Relaxed structures: Fm-3m KBr(100) on P213 FeSi(100)

1 cell of KBr(100) on 1 of FeSi(100), with [01-1] along [010]; the film is strained by −5.0% and −5.0% in the plane and +0.4% along its normal. The learned potential PET-MAD placed the film on the substrate, for up to three pairs of terminations. DFT then relaxed up to 6 Å on each side of the interface, with the rest of the substrate held and the rest of the film rigid, and the same atoms of each slab alone.

The interface (6 Br, 22 Fe, 6 K and 22 Si atoms), relaxed in r2SCAN+rVV10:
56
Lattice="4.3987 0 0 0 4.3987 0 0 0 56" pbc="T T F"
Si 3.885 1.784 7.103
Fe 1.69 2.608 7.137
Si 1.798 0.404 7.769
Fe 3.938 3.939 7.979
Fe 0.479 1.694 9.21
Si 2.604 2.604 9.247
Si 0.401 3.992 10.073
Fe 2.691 0.493 10.165
Fe 1.706 2.692 11.363
Si 3.991 1.797 11.461
Si 1.798 0.401 12.256
Fe 3.902 3.902 12.352
Fe 0.497 1.703 13.558
Si 2.601 2.601 13.653
Si 0.401 3.997 14.456
Fe 2.696 0.497 14.551
Fe 1.703 2.696 15.757
Si 3.997 1.798 15.852
Si 1.798 0.401 16.655
Fe 3.902 3.902 16.75
Fe 0.497 1.703 17.956
Si 2.601 2.601 18.052
Fe 2.696 0.497 18.95
Si 0.401 3.997 18.854
Fe 1.703 2.696 20.156
Si 3.997 1.798 20.251
Si 1.798 0.401 21.054
Fe 3.902 3.902 21.149
Fe 0.497 1.703 22.355
Si 2.601 2.601 22.45
Fe 2.696 0.497 23.348
Si 0.401 3.997 23.253
Si 3.997 1.798 24.65
Fe 1.703 2.696 24.554
Si 1.794 0.399 25.457
Fe 3.907 3.903 25.541
Fe 0.492 1.703 26.746
Si 2.599 2.612 26.842
Fe 2.705 0.508 27.694
Si 0.399 3.993 27.689
Fe 1.713 2.631 28.926
Si 3.964 1.841 29.139
Si 1.714 0.374 29.729
Fe 3.891 4.044 29.943
K 1.821 1.993 32.448
Br 4.015 4.13 32.501
Br 1.839 1.902 35.754
K 4.038 4.102 35.763
K 1.851 1.896 39.05
Br 4.051 4.095 39.05
Br 1.851 1.896 42.335
K 4.051 4.095 42.335
K 1.859 1.902 45.632
Br 4.058 4.101 45.624
Br 1.853 1.9 48.932
K 4.053 4.098 48.907

The strained slab of Fm-3m KBr(100) alone (6 Br and 6 K atoms), relaxed in r2SCAN+rVV10:
12
Lattice="4.3987 0 0 0 4.3987 0 0 0 30.24" pbc="T T F"
K 1.864 1.936 6.91
Br 4.064 4.138 6.877
Br 1.876 1.909 10.194
K 4.074 4.106 10.18
K 1.865 1.89 13.481
Br 4.065 4.089 13.481
Br 1.865 1.89 16.766
K 4.065 4.089 16.766
K 1.873 1.896 20.063
Br 4.072 4.095 20.055
K 4.067 4.092 23.338
Br 1.867 1.894 23.363
